Relaxed point defects in Bi6MoO12 (R-3)

Each is one defect in a periodic cell, named by the atoms that it adds and removes. Nearby atoms may have rearranged, and its site needn't be the most stable one. Unless it was free, the lattice is the bulk crystal's, which may come from another functional.

One interstitial Se atom (Bi24Mo4O48Se, charge -2), loosely relaxed in r2SCAN:
77
Lattice="-5.2037 9.0131 0 5.2037 9.0131 0 0 6.0087 -12.4721" pbc="T T T"
Bi 0.718 9.746 -12.367
Bi -2.228 12.46 -12.36
O -0.673 13.978 -12.424
O -1.359 10.451 -11.982
O 1.455 11.777 -11.851
O -4.517 13.51 -11.533
O 3.715 15.392 -11.516
O -4.043 16.198 -11.432
O -0.132 19.16 -10.606
O 1.297 14.211 -10.415
O -0.906 16.636 -10.374
O 1.945 17.479 -10.349
O -1.854 12.61 -10.112
O 0.548 9.865 -10.029
Bi 1.1 11.936 -9.612
Bi -1.757 10.132 -9.397
Bi -0.715 14.574 -9.357
Se 3.63 12.346 -9.287
Bi -4.11 13.141 -9.348
Bi 3.026 15.399 -9.346
Mo 0.06 17.935 -9.305
O -0.008 5.967 -9.168
Bi 1.245 7.714 -9.136
O -0.962 8.265 -8.558
O -2.779 14.801 -8.604
O 0.624 16.292 -8.262
O 1.274 19.043 -8.302
O -1.318 18.246 -8.222
O -0.361 13.519 -7.257
O -1.319 10.88 -7.243
O 1.335 11.381 -7.201
O -4.572 13.223 -6.835
O 1.188 7.444 -6.695
O 3.274 15.314 -6.702
Bi -0.862 8.19 -6.281
Bi 3.714 13.163 -6.326
Bi -3.648 10.822 -6.174
Mo -0.053 11.982 -6.196
Bi -2.92 14.585 -6.242
Bi 2.928 9.4 -6.061
Bi 0.846 15.797 -6.114
O -3.32 8.669 -5.773
O -1.23 16.517 -5.758
O 4.527 10.861 -5.724
O -1.718 12.313 -5.11
O 0.326 10.38 -5.03
O 0.944 13.088 -5.038
O -1.142 4.5 -4.214
O 1.559 5.317 -4.178
O -0.472 7.217 -4.241
O 3.181 9.325 -3.739
O -3.877 10.569 -3.728
O 0.67 16.265 -3.623
Bi 4.436 11.293 -3.253
Bi -2.904 8.682 -3.226
Bi -1.46 16.25 -3.202
Mo -0.01 5.869 -3.092
Bi 0.761 9.86 -2.992
Bi -2.366 12.494 -3.028
Bi 1.472 13.762 -2.96
O 1.909 11.646 -2.666
O -1.278 10.541 -2.473
O -0.689 13.926 -2.504
O 0.412 4.164 -2.124
O -1.548 6.088 -2.081
O 1.148 6.864 -2.122
O -3.486 8.796 -1.171
O -0.932 16.842 -1.171
O -0.39 1.536 -1.12
O 1.207 13.446 -0.57
O 0.649 10.257 -0.468
O -1.998 12.456 -0.367
Bi -1.534 10.253 -0.138
Bi 2.337 11.603 -0.051
Bi 1.491 7.926 -0.036
Mo -5.132 9.071 -0.045
Bi -0.763 14.189 -0.026

One interstitial Se atom (Bi24Mo4O48Se), loosely relaxed in r2SCAN:
77
Lattice="-5.2037 9.0131 0 5.2037 9.0131 0 0 6.0087 -12.4721" pbc="T T T"
Mo 0.04 6.121 -12.466
Bi 0.76 9.805 -12.394
Bi 1.516 13.954 -12.352
Bi -2.216 12.42 -12.309
O -1.321 10.453 -12.042
O -0.653 13.938 -12.02
O 1.699 11.802 -11.733
O -4.554 13.6 -11.407
O 3.77 15.427 -11.35
O -4.018 16.34 -11.356
O -0.239 18.972 -10.8
O 1.777 17.36 -10.434
O -1.079 16.554 -10.313
O 1.364 14.236 -10.179
O -1.84 12.305 -9.977
O 0.544 9.981 -9.95
Bi 1.323 11.937 -9.464
Bi -0.807 14.457 -9.457
Mo 0.248 17.802 -9.51
Bi -1.64 10.166 -9.389
Bi 1.575 7.936 -9.258
Bi -4.269 13.005 -9.318
Bi 3.019 15.512 -9.212
O 4.12 13.722 -8.863
O -3.167 14.792 -8.843
O -0.526 7.94 -8.658
Se 3.787 11.317 -8.685
O -1.489 18.504 -8.388
O 1.171 18.954 -8.402
O 0.406 16.305 -8.244
O -1.406 10.726 -7.289
O -0.344 13.389 -7.32
O 1.173 11.192 -7.202
O -4.508 13.269 -6.74
O 1.347 7.535 -6.613
O 3.276 15.417 -6.634
Bi -0.721 8.233 -6.322
Bi 3.785 13.281 -6.326
Bi -2.888 14.649 -6.26
Bi -3.616 10.825 -6.181
Mo -0.083 11.978 -6.154
Bi 0.861 15.872 -6.078
Bi 2.924 9.45 -5.985
O -3.296 8.699 -5.73
O 4.51 10.947 -5.571
O -1.189 16.592 -5.633
O -1.786 12.208 -5.208
O 0.298 10.344 -4.994
O 0.894 13.046 -5.013
O -1.017 4.595 -4.179
O 1.689 5.547 -4.179
O -0.422 7.338 -4.198
O 3.167 9.39 -3.672
O -3.86 10.61 -3.71
O 0.679 16.259 -3.572
Bi 4.461 11.346 -3.302
Bi -2.903 8.706 -3.192
Bi -1.475 16.313 -3.209
Mo 0.045 5.972 -3.074
Bi 0.738 9.838 -2.965
Bi -2.362 12.485 -3.022
Bi 1.478 13.823 -2.961
O 1.876 11.679 -2.582
O -1.307 10.522 -2.472
O -0.661 13.938 -2.494
O 0.582 4.265 -2.126
O -1.481 6.171 -2.017
O 1.138 6.981 -2.016
O 4.262 7.964 -1.101
O -3.51 8.867 -1.103
O -0.408 1.649 -0.993
O 1.256 13.533 -0.593
O 0.638 10.24 -0.451
O -2.015 12.439 -0.52
Bi 2.325 11.626 -0.227
Bi -1.568 10.265 -0.116
Bi -0.792 14.16 -0.113

One interstitial Se atom (Bi24Mo4O48Se, charge +2), loosely relaxed in r2SCAN:
77
Lattice="-5.2037 9.0131 0 5.2037 9.0131 0 0 6.0087 -12.4721" pbc="T T T"
Bi 0.79 9.788 -12.435
Mo 5.196 14.989 -12.402
Bi 1.546 13.785 -12.344
O -0.606 13.916 -12.027
O -1.218 10.566 -11.876
O 1.862 11.65 -11.949
O 0.322 22.36 -11.53
O 3.648 15.341 -11.331
O -4.078 15.99 -11.318
O -0.771 19.654 -10.474
O -1.216 16.884 -10.442
O 1.359 17.901 -10.408
Bi 1.112 20.681 -10.096
O 1.459 13.593 -9.979
O 0.809 10.065 -9.782
O -1.639 12.345 -9.686
Bi -1.266 10.215 -9.488
Bi 2.379 11.617 -9.445
Bi -0.698 14.187 -9.395
Bi 2.825 15.503 -9.276
Mo -0.204 17.86 -9.302
Bi 1.542 7.799 -9.17
O 3.832 13.572 -8.795
Se 0.417 4.915 -8.697
O -0.68 7.861 -8.734
O -2.72 14.791 -8.552
O 0.407 16.523 -8.273
O -1.718 18.323 -8.28
O 0.791 19.388 -8.274
O -0.896 10.843 -7.298
O -0.298 13.59 -7.267
O 1.728 11.703 -7.215
O 0.572 4.536 -6.982
O 1.259 7.516 -6.76
O 3.143 15.403 -6.739
Bi -0.822 8.139 -6.36
Bi -2.703 14.756 -6.303
Bi -3.836 10.83 -6.196
Mo 0.037 12.007 -6.246
Bi 3.388 13.251 -6.121
Bi 2.839 9.523 -6.043
Bi 0.772 15.887 -6.015
O -3.362 8.782 -5.867
O -1.332 16.564 -5.775
O 4.493 10.961 -5.683
O 0.649 10.588 -5.05
O -1.348 12.408 -5.103
O 1.302 13.344 -5.147
O -0.481 7.365 -4.252
O 1.467 5.461 -4.197
O -1.215 4.677 -4.053
O 3.216 9.391 -3.664
O -3.95 10.526 -3.671
O 0.59 16.264 -3.694
Mo 0.036 5.963 -3.159
Bi -2.959 8.65 -3.186
Bi -1.548 16.31 -3.182
Bi 4.446 11.254 -3.115
Bi 0.814 9.896 -2.964
Bi -2.31 12.429 -3.024
Bi 1.527 13.838 -2.993
O -1.298 10.482 -2.563
O -0.685 13.879 -2.613
O 1.896 11.715 -2.48
O -1.622 6.309 -2.054
O 0.449 4.299 -2.033
O 1.041 7.019 -2.026
O 4.05 7.836 -1.138
O -3.593 8.63 -1.107
O -0.437 1.477 -1.019
O -2.037 12.343 -0.627
O 0.603 10.256 -0.46
O 1.192 13.579 -0.406
Bi -0.945 14.25 -0.275
Bi -1.56 10.204 -0.193
Bi 2.176 11.693 -0.06
Bi -2.151 6.486 -0.033

One interstitial Se atom (Bi24Mo4O48Se, charge +4), loosely relaxed in r2SCAN:
77
Lattice="-5.2037 9.0131 0 5.2037 9.0131 0 0 6.0087 -12.4721" pbc="T T T"
Bi 2.289 17.556 -12.47
Mo 5.141 15.044 -12.434
Bi -2.202 12.447 -12.316
Bi 0.807 9.797 -12.169
Bi 1.6 13.897 -12.223
O -1.238 10.566 -11.978
O 1.935 11.69 -11.91
O -0.645 13.914 -11.877
O 0.827 7.288 -11.317
O 3.413 15.406 -11.344
O 0.401 22.626 -11.339
O -0.389 19.337 -10.512
O -1.052 16.655 -10.415
O 1.656 17.428 -10.318
O -2.024 12.426 -9.978
O 0.616 10.248 -9.881
O 1.321 13.645 -9.887
Bi -1.564 10.303 -9.482
Bi 2.242 11.686 -9.484
Bi -0.786 14.346 -9.52
Bi 1.492 7.823 -9.251
Bi -4.384 12.869 -9.258
Bi 2.86 15.586 -9.273
Mo -0.001 18.008 -9.315
O -0.666 8.004 -8.752
O -3.338 14.718 -8.797
O 3.935 13.476 -8.729
O 0.456 16.319 -8.266
O -1.506 18.255 -8.272
O 1.118 19.079 -8.27
O -1.047 10.798 -7.389
O 1.576 11.735 -7.361
O -0.527 13.566 -7.258
O 1.319 7.663 -6.821
O -4.465 13.068 -6.822
Bi 3.769 12.891 -6.566
Bi -0.627 8.709 -6.493
O -1.646 6.283 -6.398
Bi -3.019 14.677 -6.382
Mo 0.029 12.172 -6.22
Bi 0.637 15.861 -6.173
Bi 2.919 9.407 -6.104
Bi -3.658 10.754 -6.139
O 4.602 10.843 -5.908
O -3.32 8.592 -5.676
O -1.316 16.497 -5.675
O 0.5 10.338 -5.26
O -1.494 12.269 -5.126
O 1.105 13.107 -5.111
Se -1.816 6.357 -4.695
O -1.024 4.882 -4.269
O -0.517 7.427 -4.304
O 1.534 5.67 -4.164
O 3.297 9.401 -3.682
O -4.029 10.562 -3.664
O 0.574 16.26 -3.472
Bi -3.081 8.724 -3.166
Bi 0.767 9.881 -3.06
Bi 4.327 11.197 -3.106
Bi -1.513 16.303 -3.14
Bi -2.27 12.395 -3.011
Mo 0.315 5.928 -2.783
Bi 1.399 13.781 -2.794
O -1.249 10.551 -2.605
O 1.871 11.662 -2.624
O -0.725 13.893 -2.535
O -1.37 6.296 -2.066
O 1.232 7.205 -1.983
O 0.66 4.408 -1.943
O -3.815 8.829 -1.068
O 3.988 7.902 -0.995
O 4.523 10.626 -1.038
O 0.67 10.149 -0.52
O -1.912 12.363 -0.497
O 1.238 13.511 -0.533
Bi -1.449 10.246 -0.077
Bi -0.84 14.194 -0.087

One interstitial Se atom (Bi24Mo4O48Se, charge -1, atomic moments summing to 0.9 μB), loosely relaxed in r2SCAN:
77
Lattice="-5.2037 9.0131 0 5.2037 9.0131 0 0 6.0087 -12.4721" pbc="T T T"
Bi 0.711 9.737 -12.388
Bi -2.196 12.455 -12.371
O -1.364 10.444 -11.985
O 1.449 11.766 -11.828
O -4.5 13.536 -11.519
O 3.72 15.392 -11.493
O -4.049 16.227 -11.432
O -0.226 19.069 -10.636
O 1.19 14.205 -10.356
O -0.893 16.529 -10.37
O 1.922 17.468 -10.346
O -1.633 12.645 -10.077
O 0.489 9.863 -10.01
Bi 1.103 11.916 -9.584
Bi -1.752 10.131 -9.409
Bi -4.112 13.149 -9.363
Se 3.658 12.367 -9.291
Bi -0.695 14.574 -9.298
Bi 3.043 15.41 -9.317
Mo 0.051 17.931 -9.298
Bi 1.258 7.74 -9.158
O 0.021 5.972 -9.132
O -2.728 14.821 -8.665
O -0.99 8.264 -8.578
O 0.588 16.238 -8.259
O 1.234 18.985 -8.297
O -1.359 18.194 -8.235
O -1.294 10.891 -7.275
O -0.308 13.559 -7.303
O 1.365 11.399 -7.178
O -4.558 13.216 -6.845
O 1.195 7.446 -6.716
O 3.288 15.312 -6.73
Bi -0.858 8.176 -6.283
Bi 3.731 13.16 -6.33
Mo -0.045 11.958 -6.182
Bi -2.918 14.581 -6.23
Bi 2.943 9.385 -6.06
Bi -3.648 10.812 -6.147
Bi 0.849 15.777 -6.095
O -3.302 8.657 -5.77
O 4.532 10.86 -5.734
O -1.225 16.506 -5.733
O -1.751 12.347 -5.155
O 0.291 10.432 -5.027
O 0.899 13.122 -5.04
O -1.129 4.531 -4.209
O 1.562 5.388 -4.177
O -0.495 7.241 -4.228
O 3.208 9.338 -3.726
O -3.875 10.569 -3.747
O 0.671 16.254 -3.605
Bi -2.902 8.673 -3.223
Bi 4.429 11.284 -3.25
Bi -1.461 16.262 -3.2
Mo -0.014 5.881 -3.095
Bi 0.755 9.87 -2.965
Bi -2.362 12.485 -3.038
Bi 1.477 13.769 -2.955
O 1.919 11.651 -2.683
O -1.28 10.552 -2.493
O -0.689 13.923 -2.486
O 0.435 4.196 -2.122
O -1.561 6.103 -2.062
O 1.122 6.907 -2.097
O -3.49 8.819 -1.165
O -0.934 16.853 -1.154
O -0.404 1.553 -1.115
O 1.205 13.441 -0.562
O 0.653 10.239 -0.518
O -2.021 12.446 -0.412
Bi -1.544 10.234 -0.136
Bi -0.778 14.172 -0.071
Bi 1.471 7.888 -0.029
O -0.674 7.977 -0.016
Mo -5.14 9.078 -0.041
Bi 2.33 11.592 -0.045

One interstitial Se atom (Bi24Mo4O48Se, charge +1, atomic moments summing to 0.8 μB), loosely relaxed in r2SCAN:
77
Lattice="-5.2037 9.0131 0 5.2037 9.0131 0 0 6.0087 -12.4721" pbc="T T T"
Bi 0.757 9.795 -12.407
Bi 1.516 13.979 -12.356
Bi -2.212 12.413 -12.305
O -1.315 10.454 -12.038
O -0.659 13.935 -12.008
O 1.727 11.805 -11.725
O -4.546 13.641 -11.399
O 3.747 15.446 -11.373
O -4.032 16.378 -11.376
O -0.293 19.224 -10.602
O 1.715 17.415 -10.449
O -1.065 16.659 -10.341
O 1.311 14.251 -10.173
O -1.787 12.328 -9.952
O 0.523 9.998 -9.95
Bi 1.304 11.958 -9.509
Bi -0.841 14.469 -9.484
Mo 0.253 17.806 -9.476
Bi -1.63 10.178 -9.371
Bi 1.543 7.936 -9.272
Bi -4.295 13.016 -9.309
Bi 3.026 15.484 -9.232
O 4.047 13.638 -9.006
O -3.214 14.793 -8.878
O -0.548 7.932 -8.673
Se 3.77 11.219 -8.646
O -1.538 18.488 -8.303
O 1.161 18.938 -8.328
O 0.372 16.341 -8.234
O -0.313 13.36 -7.379
O -1.301 10.708 -7.284
O 1.324 11.245 -7.198
O -4.552 13.29 -6.792
O 3.281 15.371 -6.675
O 1.334 7.533 -6.627
Bi -0.737 8.216 -6.318
Bi 3.765 13.27 -6.284
Bi -2.911 14.649 -6.265
Mo -0.026 11.982 -6.186
Bi -3.641 10.801 -6.149
Bi 0.832 15.867 -6.06
Bi 2.866 9.421 -5.909
O -3.303 8.684 -5.732
O 4.525 10.911 -5.608
O -1.226 16.528 -5.598
O -1.686 12.201 -5.187
O 0.955 13.058 -5.05
O 0.399 10.315 -5.032
O -1.064 4.591 -4.191
O 1.675 5.533 -4.191
O -0.426 7.321 -4.205
O -3.852 10.59 -3.723
O 3.182 9.369 -3.632
O 0.688 16.237 -3.586
Bi 4.48 11.324 -3.285
Bi -2.902 8.688 -3.19
Bi -1.469 16.276 -3.198
Mo 0.043 5.971 -3.06
Bi 0.751 9.828 -2.972
Bi -2.322 12.484 -3.043
Bi 1.492 13.812 -2.963
O 1.891 11.668 -2.575
O -1.287 10.529 -2.487
O -0.649 13.925 -2.529
O 0.546 4.266 -2.146
O -1.49 6.182 -2.015
O 1.13 6.979 -2.015
O 4.274 7.973 -1.1
O -3.521 8.886 -1.115
O -0.417 1.673 -1.002
O 1.24 13.512 -0.563
O -1.976 12.441 -0.493
O 0.651 10.219 -0.448
Bi 2.344 11.618 -0.253
Bi -1.562 10.273 -0.138
Bi -0.784 14.172 -0.092
Mo 0.039 0.114 0.001

One interstitial Se atom (Bi24Mo4O48Se, charge +3, atomic moments summing to 0.8 μB), loosely relaxed in r2SCAN:
77
Lattice="-5.2037 9.0131 0 5.2037 9.0131 0 0 6.0087 -12.4721" pbc="T T T"
Bi 0.73 9.788 -12.453
Mo -5.175 15.064 -12.467
Bi -2.242 12.408 -12.365
Bi 1.452 13.849 -12.376
O -0.662 13.885 -12.036
O -1.298 10.501 -11.926
O 1.847 11.714 -11.948
O -4.65 13.678 -11.386
O 3.709 15.536 -11.438
O -4.077 16.383 -11.409
O 1.711 17.5 -10.52
O -1.032 16.751 -10.431
O -0.359 19.388 -10.417
O 0.613 10.197 -9.852
O 1.225 13.616 -9.942
O -1.875 12.393 -9.839
Bi 2.148 11.715 -9.66
Mo 0.232 17.794 -9.585
Bi -1.509 10.299 -9.418
Bi -0.821 14.266 -9.365
Bi 1.489 7.855 -9.322
Bi -4.391 12.968 -9.26
Bi 2.991 15.457 -9.318
O 3.974 13.613 -8.977
O -0.6 7.846 -8.76
O -3.292 14.754 -8.801
O 0.474 16.372 -8.323
O 1.145 18.966 -8.269
O -1.488 18.34 -8.171
Se -0.848 19.881 -7.71
O 1.307 11.786 -7.451
O -1.223 10.866 -7.241
O -0.598 13.691 -7.232
O -4.676 13.13 -6.765
O 3.237 15.406 -6.781
O 1.278 7.477 -6.573
Bi -0.809 8.194 -6.358
Bi -2.946 14.512 -6.28
Mo 0.032 12.094 -6.222
Bi 3.61 13.399 -6.25
Bi -3.322 10.794 -6.1
Bi 0.744 15.853 -6.135
O -0.528 19.521 -6.033
Bi 2.686 9.134 -5.85
O -3.129 8.658 -5.659
O -1.355 16.349 -5.601
O 1.03 13.326 -5.185
O 0.482 10.641 -5.104
O -1.679 12.382 -5.125
O -1.231 4.791 -4.182
O 1.495 5.577 -4.157
O -0.533 7.451 -4.207
O -3.866 10.571 -3.763
O 3.283 9.313 -3.672
O 0.648 16.222 -3.619
Bi -2.921 8.632 -3.228
Bi 4.507 11.291 -3.18
Mo -0.021 6.026 -3.114
Bi -1.467 16.204 -3.145
Bi -2.299 12.483 -3.01
Bi 1.558 13.858 -2.984
Bi 0.761 9.91 -2.941
O -1.279 10.565 -2.559
O 2.001 11.688 -2.621
O -0.651 13.899 -2.514
O 0.334 4.32 -2.125
O -1.638 6.281 -2.02
O 0.996 7.084 -1.986
O -0.514 1.745 -1.11
O 4.213 7.96 -1.097
O -3.636 8.939 -1.125
O 0.664 10.2 -0.601
O 1.298 13.514 -0.57
O -1.919 12.379 -0.451
Bi 2.408 11.594 -0.266
Bi -1.546 10.23 -0.165
Bi -0.733 14.115 -0.091
